Relaxed structures from a DFT study of atomic Ir adsorbed on Ir(111) precovered with 5.8 I per nm²

They can include metastable forms and reference structures, such as a clean host or a free molecule. Learned potentials proposed many of the starting structures, and made any amorphous part.

A slab (I6Ir97), relaxed in rev-vdW-DF2 with the first 64 atoms held:
103
Lattice="10.9144 0 0 -5.4572 9.4522 0 0 0 27.5" pbc="T T F"
Ir 1.364 0.788 6
Ir 4.093 0.788 6
Ir 6.822 0.788 6
Ir 9.55 0.788 6
Ir 0 3.151 6
Ir 2.729 3.151 6
Ir 5.457 3.151 6
Ir 8.186 3.151 6
Ir -1.364 5.514 6
Ir 1.364 5.514 6
Ir 4.093 5.514 6
Ir 6.822 5.514 6
Ir -2.729 7.877 6
Ir 0 7.877 6
Ir 2.729 7.877 6
Ir 5.457 7.877 6
Ir 0 0 8.228
Ir 2.729 0 8.228
Ir 5.457 0 8.228
Ir 8.186 0 8.228
Ir -1.364 2.363 8.228
Ir 1.364 2.363 8.228
Ir 4.093 2.363 8.228
Ir 6.822 2.363 8.228
Ir -2.729 4.726 8.228
Ir 0 4.726 8.228
Ir 2.729 4.726 8.228
Ir 5.457 4.726 8.228
Ir -4.093 7.089 8.228
Ir -1.364 7.089 8.228
Ir 1.364 7.089 8.228
Ir 4.093 7.089 8.228
Ir 0 1.575 10.456
Ir 2.729 1.575 10.456
Ir 5.457 1.575 10.456
Ir 8.186 1.575 10.456
Ir -1.364 3.938 10.456
Ir 1.364 3.938 10.456
Ir 4.093 3.938 10.456
Ir 6.822 3.938 10.456
Ir -2.729 6.301 10.456
Ir 0 6.301 10.456
Ir 2.729 6.301 10.456
Ir 5.457 6.301 10.456
Ir -4.093 8.665 10.456
Ir -1.364 8.665 10.456
Ir 1.364 8.665 10.456
Ir 4.093 8.665 10.456
Ir 1.364 0.788 12.684
Ir 4.093 0.788 12.684
Ir 6.822 0.788 12.684
Ir 9.55 0.788 12.684
Ir 0 3.151 12.684
Ir 2.729 3.151 12.684
Ir 5.457 3.151 12.684
Ir 8.186 3.151 12.684
Ir -1.364 5.514 12.684
Ir 1.364 5.514 12.684
Ir 4.093 5.514 12.684
Ir 6.822 5.514 12.684
Ir -2.729 7.877 12.684
Ir 0 7.877 12.684
Ir 2.729 7.877 12.684
Ir 5.457 7.877 12.684
Ir 0.005 0.01 14.916
Ir 5.464 0.01 14.916
Ir -1.357 2.356 14.899
Ir 1.36 2.359 14.919
Ir 4.105 2.363 14.911
Ir 6.824 2.355 14.907
Ir -2.726 4.722 14.906
Ir 0.012 4.729 14.911
Ir 2.733 4.721 14.884
Ir 5.457 4.729 14.909
Ir -4.082 7.079 14.911
Ir -1.366 7.076 14.915
Ir 1.372 7.087 14.897
Ir 4.097 7.088 14.901
Ir -2.722 9.43 14.942
Ir 2.736 9.434 14.915
Ir 2.74 1.557 17.071
Ir 8.197 1.568 17.08
Ir -1.365 3.93 17.072
Ir 1.367 3.926 17.086
Ir 4.116 3.926 17.089
Ir 6.843 3.93 17.075
Ir 0.003 6.269 17.074
Ir 2.741 6.298 17.078
Ir 5.48 6.266 17.07
Ir -4.058 8.678 17.114
Ir -1.381 8.682 17.108
Ir 1.406 8.681 17.088
Ir 4.071 8.683 17.088
Ir 0.023 1.586 17.163
Ir 5.452 1.585 17.167
Ir -2.714 6.28 17.181
Ir 8.224 3.062 19.199
I 0.119 7.846 19.308
I 5.371 7.843 19.305
I 2.737 4.723 19.355
I -0.372 2.022 19.836
I 5.882 2.051 19.82
I -2.709 5.625 19.866

A slab (I6Ir97), relaxed in rev-vdW-DF2 with the first 64 atoms held:
103
Lattice="10.9144 0 0 -5.4572 9.4522 0 0 0 27.5" pbc="T T F"
Ir 1.364 0.788 6
Ir 4.093 0.788 6
Ir 6.822 0.788 6
Ir 9.55 0.788 6
Ir 0 3.151 6
Ir 2.729 3.151 6
Ir 5.457 3.151 6
Ir 8.186 3.151 6
Ir -1.364 5.514 6
Ir 1.364 5.514 6
Ir 4.093 5.514 6
Ir 6.822 5.514 6
Ir -2.729 7.877 6
Ir 0 7.877 6
Ir 2.729 7.877 6
Ir 5.457 7.877 6
Ir 0 0 8.228
Ir 2.729 0 8.228
Ir 5.457 0 8.228
Ir 8.186 0 8.228
Ir -1.364 2.363 8.228
Ir 1.364 2.363 8.228
Ir 4.093 2.363 8.228
Ir 6.822 2.363 8.228
Ir -2.729 4.726 8.228
Ir 0 4.726 8.228
Ir 2.729 4.726 8.228
Ir 5.457 4.726 8.228
Ir -4.093 7.089 8.228
Ir -1.364 7.089 8.228
Ir 1.364 7.089 8.228
Ir 4.093 7.089 8.228
Ir 0 1.575 10.456
Ir 2.729 1.575 10.456
Ir 5.457 1.575 10.456
Ir 8.186 1.575 10.456
Ir -1.364 3.938 10.456
Ir 1.364 3.938 10.456
Ir 4.093 3.938 10.456
Ir 6.822 3.938 10.456
Ir -2.729 6.301 10.456
Ir 0 6.301 10.456
Ir 2.729 6.301 10.456
Ir 5.457 6.301 10.456
Ir -4.093 8.665 10.456
Ir -1.364 8.665 10.456
Ir 1.364 8.665 10.456
Ir 4.093 8.665 10.456
Ir 1.364 0.788 12.684
Ir 4.093 0.788 12.684
Ir 6.822 0.788 12.684
Ir 9.55 0.788 12.684
Ir 0 3.151 12.684
Ir 2.729 3.151 12.684
Ir 5.457 3.151 12.684
Ir 8.186 3.151 12.684
Ir -1.364 5.514 12.684
Ir 1.364 5.514 12.684
Ir 4.093 5.514 12.684
Ir 6.822 5.514 12.684
Ir -2.729 7.877 12.684
Ir 0 7.877 12.684
Ir 2.729 7.877 12.684
Ir 5.457 7.877 12.684
Ir 8.192 0.008 14.896
Ir 1.361 2.348 14.891
Ir -1.365 2.365 14.877
Ir 4.092 2.357 14.931
Ir 6.805 2.354 14.936
Ir -2.724 4.725 14.91
Ir -0.006 4.723 14.894
Ir 2.746 4.735 14.914
Ir 5.469 4.723 14.884
Ir -1.368 7.085 14.882
Ir 1.367 7.075 14.899
Ir 4.118 7.091 14.896
Ir -5.451 9.443 14.935
Ir -2.732 9.447 14.892
Ir 0.012 9.446 14.919
Ir -4.075 7.101 14.954
Ir -1.295 8.611 17.03
Ir 0.021 1.586 17.089
Ir 8.184 1.566 17.088
Ir 2.689 1.678 17.095
Ir -1.346 3.918 17.071
Ir 1.387 3.94 17.05
Ir 4.096 3.939 17.114
Ir 6.826 3.93 17.085
Ir -2.694 6.305 17.114
Ir 0.018 6.277 17.097
Ir 2.729 6.263 17.082
Ir 5.482 6.316 17.083
Ir 1.368 8.665 17.075
Ir 4.129 8.662 17.077
Ir 5.447 1.54 17.261
Ir -4.066 8.684 17.287
Ir 3.377 0.339 19.062
I 5.492 4.861 19.348
I 2.71 7.827 19.336
I 9.535 2.337 19.358
I -1.265 6.332 19.508
I -4.257 8.795 20.027
I 5.516 1.319 20.072

A slab (I6Ir97), relaxed in rev-vdW-DF2 with the first 64 atoms held:
103
Lattice="10.9144 0 0 -5.4572 9.4522 0 0 0 27.5" pbc="T T F"
Ir 1.364 0.788 6
Ir 4.093 0.788 6
Ir 6.822 0.788 6
Ir 9.55 0.788 6
Ir 0 3.151 6
Ir 2.729 3.151 6
Ir 5.457 3.151 6
Ir 8.186 3.151 6
Ir -1.364 5.514 6
Ir 1.364 5.514 6
Ir 4.093 5.514 6
Ir 6.822 5.514 6
Ir -2.729 7.877 6
Ir 0 7.877 6
Ir 2.729 7.877 6
Ir 5.457 7.877 6
Ir 0 0 8.228
Ir 2.729 0 8.228
Ir 5.457 0 8.228
Ir 8.186 0 8.228
Ir -1.364 2.363 8.228
Ir 1.364 2.363 8.228
Ir 4.093 2.363 8.228
Ir 6.822 2.363 8.228
Ir -2.729 4.726 8.228
Ir 0 4.726 8.228
Ir 2.729 4.726 8.228
Ir 5.457 4.726 8.228
Ir -4.093 7.089 8.228
Ir -1.364 7.089 8.228
Ir 1.364 7.089 8.228
Ir 4.093 7.089 8.228
Ir 0 1.575 10.456
Ir 2.729 1.575 10.456
Ir 5.457 1.575 10.456
Ir 8.186 1.575 10.456
Ir -1.364 3.938 10.456
Ir 1.364 3.938 10.456
Ir 4.093 3.938 10.456
Ir 6.822 3.938 10.456
Ir -2.729 6.301 10.456
Ir 0 6.301 10.456
Ir 2.729 6.301 10.456
Ir 5.457 6.301 10.456
Ir -4.093 8.665 10.456
Ir -1.364 8.665 10.456
Ir 1.364 8.665 10.456
Ir 4.093 8.665 10.456
Ir 1.364 0.788 12.684
Ir 4.093 0.788 12.684
Ir 6.822 0.788 12.684
Ir 9.55 0.788 12.684
Ir 0 3.151 12.684
Ir 2.729 3.151 12.684
Ir 5.457 3.151 12.684
Ir 8.186 3.151 12.684
Ir -1.364 5.514 12.684
Ir 1.364 5.514 12.684
Ir 4.093 5.514 12.684
Ir 6.822 5.514 12.684
Ir -2.729 7.877 12.684
Ir 0 7.877 12.684
Ir 2.729 7.877 12.684
Ir 5.457 7.877 12.684
Ir 2.734 0.004 14.909
Ir 5.451 0.018 14.925
Ir 8.19 0.007 14.896
Ir 1.373 2.367 14.929
Ir 4.084 2.357 14.922
Ir 6.835 2.355 14.915
Ir 9.546 2.356 14.896
Ir 0.008 4.724 14.9
Ir 2.748 4.715 14.919
Ir 5.458 4.737 14.922
Ir 8.167 4.722 14.925
Ir -1.359 7.086 14.881
Ir 1.37 7.083 14.9
Ir 4.094 7.079 14.929
Ir 6.821 7.082 14.909
Ir -5.451 9.448 14.87
Ir -4.093 8.665 17.047
Ir 5.474 1.528 17.105
Ir 0 1.604 17.081
Ir 8.208 1.562 17.145
Ir -1.352 3.918 17.058
Ir 1.351 3.928 17.113
Ir 4.092 3.939 17.082
Ir 6.871 3.948 17.105
Ir -2.734 6.287 17.089
Ir -0.012 6.308 17.074
Ir 2.731 6.318 17.113
Ir 4.068 8.65 17.081
Ir -1.355 8.676 17.089
Ir 1.388 8.664 17.058
Ir 2.73 1.565 17.17
Ir 5.466 6.305 17.17
Ir -5.449 9.448 19.126
I 5.54 3.103 19.329
I -1.415 7.118 19.335
I 2.023 5.133 19.464
I 8.705 1.275 19.817
I 2.245 1.233 19.854
I 5.511 6.891 19.854

A slab (I6Ir97), relaxed in rev-vdW-DF2 with the first 64 atoms held:
103
Lattice="10.9144 0 0 -5.4572 9.4522 0 0 0 27.5" pbc="T T F"
Ir 1.364 0.788 6
Ir 4.093 0.788 6
Ir 6.822 0.788 6
Ir 9.55 0.788 6
Ir 0 3.151 6
Ir 2.729 3.151 6
Ir 5.457 3.151 6
Ir 8.186 3.151 6
Ir -1.364 5.514 6
Ir 1.364 5.514 6
Ir 4.093 5.514 6
Ir 6.822 5.514 6
Ir -2.729 7.877 6
Ir 0 7.877 6
Ir 2.729 7.877 6
Ir 5.457 7.877 6
Ir 0 0 8.228
Ir 2.729 0 8.228
Ir 5.457 0 8.228
Ir 8.186 0 8.228
Ir -1.364 2.363 8.228
Ir 1.364 2.363 8.228
Ir 4.093 2.363 8.228
Ir 6.822 2.363 8.228
Ir -2.729 4.726 8.228
Ir 0 4.726 8.228
Ir 2.729 4.726 8.228
Ir 5.457 4.726 8.228
Ir -4.093 7.089 8.228
Ir -1.364 7.089 8.228
Ir 1.364 7.089 8.228
Ir 4.093 7.089 8.228
Ir 0 1.575 10.456
Ir 2.729 1.575 10.456
Ir 5.457 1.575 10.456
Ir 8.186 1.575 10.456
Ir -1.364 3.938 10.456
Ir 1.364 3.938 10.456
Ir 4.093 3.938 10.456
Ir 6.822 3.938 10.456
Ir -2.729 6.301 10.456
Ir 0 6.301 10.456
Ir 2.729 6.301 10.456
Ir 5.457 6.301 10.456
Ir -4.093 8.665 10.456
Ir -1.364 8.665 10.456
Ir 1.364 8.665 10.456
Ir 4.093 8.665 10.456
Ir 1.364 0.788 12.684
Ir 4.093 0.788 12.684
Ir 6.822 0.788 12.684
Ir 9.55 0.788 12.684
Ir 0 3.151 12.684
Ir 2.729 3.151 12.684
Ir 5.457 3.151 12.684
Ir 8.186 3.151 12.684
Ir -1.364 5.514 12.684
Ir 1.364 5.514 12.684
Ir 4.093 5.514 12.684
Ir 6.822 5.514 12.684
Ir -2.729 7.877 12.684
Ir 0 7.877 12.684
Ir 2.729 7.877 12.684
Ir 5.457 7.877 12.684
Ir -1.34 2.354 14.913
Ir 1.371 2.377 14.913
Ir 4.077 2.352 14.91
Ir 6.83 2.36 14.89
Ir -2.716 4.732 14.902
Ir 0 4.72 14.93
Ir 2.73 4.732 14.896
Ir 5.478 4.722 14.919
Ir -4.088 7.109 14.92
Ir -1.369 7.089 14.93
Ir 1.365 7.082 14.87
Ir 4.106 7.086 14.928
Ir -2.715 9.443 14.916
Ir 0 9.441 14.894
Ir 5.454 9.443 14.92
Ir 2.74 9.451 14.914
Ir 1.372 8.67 17.048
Ir 8.182 1.53 17.073
Ir -0.006 1.59 17.085
Ir 2.778 1.605 17.103
Ir 5.455 1.571 17.062
Ir 1.391 3.95 17.137
Ir 4.107 3.933 17.066
Ir 6.792 3.91 17.077
Ir -1.33 3.953 17.096
Ir -2.713 6.306 17.118
Ir -0.017 6.287 17.107
Ir 2.748 6.293 17.069
Ir 5.456 6.286 17.118
Ir -4.089 8.656 17.087
Ir -1.342 8.668 17.134
Ir 4.091 8.659 17.174
Ir 1.335 7.108 19.165
I 1.368 0.946 19.349
I 8.226 3.011 19.317
I 6.816 6.442 19.477
I 1.723 4.595 19.775
I -0.641 8.728 19.774
I 3.557 8.451 19.864

A slab (I6Ir97), relaxed in rev-vdW-DF2 with the first 64 atoms held:
103
Lattice="10.9144 0 0 -5.4572 9.4522 0 0 0 27.5" pbc="T T F"
Ir 1.364 0.788 6
Ir 4.093 0.788 6
Ir 6.822 0.788 6
Ir 9.55 0.788 6
Ir 0 3.151 6
Ir 2.729 3.151 6
Ir 5.457 3.151 6
Ir 8.186 3.151 6
Ir -1.364 5.514 6
Ir 1.364 5.514 6
Ir 4.093 5.514 6
Ir 6.822 5.514 6
Ir -2.729 7.877 6
Ir 0 7.877 6
Ir 2.729 7.877 6
Ir 5.457 7.877 6
Ir 0 0 8.228
Ir 2.729 0 8.228
Ir 5.457 0 8.228
Ir 8.186 0 8.228
Ir -1.364 2.363 8.228
Ir 1.364 2.363 8.228
Ir 4.093 2.363 8.228
Ir 6.822 2.363 8.228
Ir -2.729 4.726 8.228
Ir 0 4.726 8.228
Ir 2.729 4.726 8.228
Ir 5.457 4.726 8.228
Ir -4.093 7.089 8.228
Ir -1.364 7.089 8.228
Ir 1.364 7.089 8.228
Ir 4.093 7.089 8.228
Ir 0 1.575 10.456
Ir 2.729 1.575 10.456
Ir 5.457 1.575 10.456
Ir 8.186 1.575 10.456
Ir -1.364 3.938 10.456
Ir 1.364 3.938 10.456
Ir 4.093 3.938 10.456
Ir 6.822 3.938 10.456
Ir -2.729 6.301 10.456
Ir 0 6.301 10.456
Ir 2.729 6.301 10.456
Ir 5.457 6.301 10.456
Ir -4.093 8.665 10.456
Ir -1.364 8.665 10.456
Ir 1.364 8.665 10.456
Ir 4.093 8.665 10.456
Ir 1.364 0.788 12.684
Ir 4.093 0.788 12.684
Ir 6.822 0.788 12.684
Ir 9.55 0.788 12.684
Ir 0 3.151 12.684
Ir 2.729 3.151 12.684
Ir 5.457 3.151 12.684
Ir 8.186 3.151 12.684
Ir -1.364 5.514 12.684
Ir 1.364 5.514 12.684
Ir 4.093 5.514 12.684
Ir 6.822 5.514 12.684
Ir -2.729 7.877 12.684
Ir 0 7.877 12.684
Ir 2.729 7.877 12.684
Ir 5.457 7.877 12.684
Ir 8.191 0.005 14.897
Ir 1.358 2.353 14.897
Ir 4.099 2.367 14.908
Ir 6.815 2.354 14.926
Ir 9.548 2.359 14.881
Ir -2.721 4.717 14.908
Ir -0.011 4.733 14.919
Ir 2.731 4.737 14.919
Ir 5.457 4.722 14.876
Ir -4.089 7.091 14.927
Ir -1.358 7.079 14.894
Ir 1.355 7.073 14.912
Ir 4.105 7.095 14.896
Ir -5.439 9.442 14.944
Ir -2.724 9.445 14.899
Ir 0.022 9.438 14.905
Ir -1.34 8.724 17.032
Ir 5.446 1.55 17.143
Ir 0.031 1.58 17.107
Ir 2.711 1.602 17.06
Ir 8.175 1.571 17.09
Ir -1.361 3.929 17.08
Ir 1.382 3.933 17.067
Ir 4.066 3.926 17.109
Ir 6.818 3.93 17.079
Ir -2.772 6.239 17.083
Ir 2.711 6.263 17.088
Ir 5.455 6.298 17.077
Ir 1.353 8.668 17.071
Ir 4.127 8.666 17.073
Ir -0.032 6.28 17.265
Ir -4.06 8.669 17.275
Ir -2.043 7.546 19.079
I 5.464 4.773 19.341
I 2.814 7.921 19.301
I 9.478 2.359 19.355
I 5.045 1.103 19.771
I -0.177 6.048 20.031
I -4.166 8.685 20.01
